Relaxed structures: P4/mbm Mo3B2(201) on F-43m BeS(110)

1 cell of Mo3B2(201) on 3 of BeS(110), with [010] along [1-1-2]; the film is strained by −0.9% and −3.1% in the plane and +1.2% along its normal. The learned potential PET-MAD placed the film on the substrate, for up to three pairs of terminations. DFT then relaxed up to 6 Å on each side of the interface, with the rest of the substrate held and the rest of the film rigid, and the same atoms of each slab alone.

The interface (24 B, 33 Be, 36 Mo and 33 S atoms), relaxed in r2SCAN+rVV10:
126
Lattice="3.4399 4.8647 0 -6.8798 4.8647 0 0 0 44.8" pbc="T T F"
S -1.722 3.59 6.951
S 1.717 3.59 6.951
S -1.722 8.455 6.951
Be -3.442 4.526 7.442
Be -0.002 4.526 7.442
Be -3.442 9.39 7.442
Be -1.718 2.434 8.701
Be 1.722 2.434 8.701
Be -1.718 7.299 8.701
S 0.002 1.22 8.759
S -3.438 6.085 8.759
S 0.002 6.085 8.759
S -1.719 3.641 10.457
S 1.72 3.641 10.457
Be -3.439 4.861 10.488
Be 0.001 4.861 10.488
S -1.719 8.506 10.457
Be -3.439 9.726 10.488
S 0 1.216 12.181
Be -1.72 2.432 12.181
Be 1.72 2.432 12.181
S -3.44 6.081 12.181
S 0 6.081 12.181
Be -1.72 7.297 12.181
Be 0 0 13.901
S -5.16 3.649 13.901
S -1.72 3.648 13.901
S 1.72 3.648 13.901
Be -3.44 4.865 13.901
Be 0 4.865 13.901
S 0 1.216 15.621
Be -1.72 2.432 15.621
Be 1.72 2.432 15.621
S -3.44 6.081 15.621
S 0 6.081 15.621
Be -1.72 7.297 15.621
Be 0 0 17.341
S -5.16 3.648 17.341
S -1.72 3.648 17.341
S 1.72 3.648 17.341
Be -3.44 4.865 17.341
Be 0 4.865 17.341
S 0 1.216 19.061
Be -1.72 2.432 19.061
Be 1.72 2.432 19.061
S -3.44 6.081 19.061
S 0 6.081 19.061
Be -1.72 7.297 19.061
S -5.144 3.662 20.736
S 1.729 3.645 20.791
S -1.721 3.654 20.761
Be -6.869 4.865 20.784
Be -3.431 4.882 20.794
Be 0.005 4.85 20.775
Be -1.716 2.401 22.441
Be -1.67 7.266 22.402
S -0.003 1.222 22.507
S -3.404 6.125 22.534
S 0.026 6.053 22.494
Be -5.158 7.261 22.473
S -5.089 3.754 23.929
S -1.692 3.626 24.096
Be -3.353 4.836 24.232
Be -3.41 9.68 24.205
S 1.729 3.604 24.297
Be -0.091 4.952 24.29
B -0.462 6.105 26.037
B -6.456 5.066 26.182
Mo 1.601 5.24 26.294
Mo -1.472 8.178 26.307
Mo -2.283 2.985 26.417
Mo -4.018 7.754 26.459
B -4.939 5.599 26.84
B -0.548 4.54 26.899
Mo -2.601 5.606 26.919
Mo 0.249 2.328 26.957
B -1.392 1.502 28.247
B -2.355 7.412 28.272
Mo -0.26 6.424 28.374
Mo -3.201 9.529 28.412
Mo -4.087 4.186 28.683
Mo 1.086 4.194 28.676
Mo -1.511 3.64 29.021
Mo -4.418 6.807 29.02
B 0.126 2.023 29.185
B -2.362 5.806 29.19
B -3.192 2.753 30.404
B -4.148 8.691 30.401
Mo -1.562 1.129 30.56
Mo -2.076 7.685 30.568
Mo -5.874 5.458 30.904
Mo -0.712 5.46 30.892
Mo 0.654 3.23 31.237
Mo -3.318 4.912 31.237
B -1.685 3.312 31.387
B -4.178 7.085 31.387
B -4.994 4.016 32.598
B 0.936 5.109 32.596
Mo -3.363 2.415 32.748
Mo -3.896 8.966 32.748
Mo -0.807 1.87 33.078
Mo -2.528 6.739 33.078
Mo -1.152 4.513 33.42
Mo -5.131 6.184 33.419
B 0.906 3.504 33.581
B -3.494 4.575 33.58
B 0.07 0.429 34.799
B -0.876 6.391 34.801
Mo -5.175 3.689 34.95
Mo 1.184 5.386 34.952
Mo -2.607 3.146 35.314
Mo -4.33 8.009 35.314
Mo -0.059 2.632 35.565
Mo -2.994 5.778 35.563
B -0.897 4.79 35.736
B -5.309 5.848 35.733
Mo -0.073 0.17 37.064
Mo -0.679 6.613 37.067
B -1.754 1.713 37.242
B -2.695 7.682 37.24
Mo -4.38 4.428 37.442
Mo 0.75 4.389 37.446
Mo -1.825 3.99 37.626
Mo -4.862 6.985 37.626
B -0.243 2.334 37.881
B -2.774 6.051 37.882

The strained slab of P4/mbm Mo3B2(201) alone (24 B and 36 Mo atoms), relaxed in r2SCAN+rVV10:
60
Lattice="3.4399 4.8647 0 -6.8798 4.8647 0 0 0 25.6" pbc="T T F"
B -6.409 5.009 6.908
B -0.457 6.129 6.908
Mo 1.646 5.219 7.172
Mo -1.41 8.194 7.172
Mo -2.284 2.925 7.302
Mo -3.997 7.8 7.302
B -0.52 4.503 7.485
B -4.896 5.611 7.484
Mo 0.296 2.314 7.705
Mo -2.561 5.571 7.705
B -1.355 1.485 9.057
B -2.329 7.404 9.057
Mo -6.621 4.681 9.243
Mo -0.219 6.439 9.243
Mo -4.071 4.195 9.481
Mo 1.09 4.196 9.48
Mo -1.483 3.624 9.835
Mo -4.389 6.812 9.835
B 0.157 2.021 9.983
B -2.331 5.8 9.983
B -3.169 2.755 11.209
B -4.131 8.691 11.209
Mo -1.529 1.135 11.383
Mo -2.058 7.685 11.384
Mo -5.853 5.458 11.713
Mo -0.695 5.455 11.712
Mo 0.675 3.23 12.046
Mo -3.297 4.911 12.047
B -1.664 3.312 12.196
B -4.157 7.085 12.196
B -4.973 4.016 13.408
B 0.957 5.109 13.406
Mo -3.342 2.415 13.557
Mo -3.875 8.966 13.557
Mo -0.786 1.87 13.888
Mo -2.507 6.739 13.888
Mo -1.131 4.513 14.229
Mo -5.11 6.184 14.228
B 0.927 3.504 14.39
B -3.473 4.575 14.39
B 0.091 0.429 15.609
B -0.855 6.391 15.61
Mo -5.154 3.689 15.759
Mo 1.205 5.386 15.762
Mo -2.585 3.145 16.124
Mo -4.309 8.009 16.123
Mo -0.037 2.631 16.375
Mo -2.973 5.778 16.373
B -0.876 4.79 16.546
B -5.288 5.848 16.543
Mo -0.052 0.17 17.874
Mo -0.657 6.613 17.877
B -1.733 1.713 18.051
B -2.674 7.682 18.05
Mo -4.359 4.428 18.252
Mo 0.771 4.389 18.255
Mo -1.804 3.989 18.435
Mo -4.841 6.985 18.435
B -0.222 2.334 18.691
B -2.753 6.051 18.691
